Relaxed structures: SnS2

In SnS2, every Sn atom was replaced by Zr or Pb. Each began in the structure of SnS2, and the atoms and the lattice relaxed within its symmetry.

SnS2 (R-3m), relaxed in optB88-vdW (CP2K):
{"group": "R-3m", "cell": {"a": 3.752, "c": 52.466}, "sites": [["S", "6c", 0, 0, 0.1398], ["S", "6c", 0, 0, 0.2502], ["S", "6c", 0, 0, 0.3617], ["Sn", "3a", 0, 0, 0], ["Sn", "6c", 0, 0, 0.4449]]}

ZrS2 (R-3m), relaxed in rVV10 (our DFT code):
{"group": "R-3m", "cell": {"a": 3.705, "c": 52.843}, "sites": [["S", "6c", 0, 0, 0.1391], ["S", "6c", 0, 0, 0.2494], ["S", "6c", 0, 0, 0.3609], ["Zr", "3a", 0, 0, 0], ["Zr", "6c", 0, 0, 0.4448]]}

PbS2 (R-3m), unstable to distortion according to a learned potential, relaxed in rVV10 (our DFT code):
{"group": "R-3m", "cell": {"a": 4.023, "c": 46.987}, "sites": [["Pb", "3a", 0, 0, 0], ["Pb", "6c", 0, 0, 0.4467], ["S", "6c", 0, 0, 0.1476], ["S", "6c", 0, 0, 0.2529], ["S", "6c", 0, 0, 0.3661]]}

PbS2 (R-3m), unstable to distortion according to a learned potential, relaxed in r2SCAN+D3(BJ) (our DFT code) (doubtful: it relaxed to a cell whose proportions differ from the given one's by over 8%):
{"group": "R-3m", "cell": {"a": 3.823, "c": 51.617}, "sites": [["Pb", "3a", 0, 0, 0], ["Pb", "6c", 0, 0, 0.4449], ["S", "6c", 0, 0, 0.1411], ["S", "6c", 0, 0, 0.2514], ["S", "6c", 0, 0, 0.3629]]}

PbS2 (R-3m), held on the lattice of SnS2, relaxed in rVV10 (our DFT code):
{"group": "R-3m", "cell": {"a": 3.741, "c": 52.612}, "sites": [["Pb", "3a", 0, 0, 0], ["Pb", "6c", 0, 0, 0.4446], ["S", "6c", 0, 0, 0.1422], ["S", "6c", 0, 0, 0.2531], ["S", "6c", 0, 0, 0.3643]]}

PbS2 (R-3m), held on the lattice of SnS2, relaxed in r2SCAN+D3(BJ) (our DFT code):
{"group": "R-3m", "cell": {"a": 3.66, "c": 53.602}, "sites": [["Pb", "3a", 0, 0, 0], ["Pb", "6c", 0, 0, 0.4444], ["S", "6c", 0, 0, 0.1406], ["S", "6c", 0, 0, 0.2518], ["S", "6c", 0, 0, 0.3629]]}
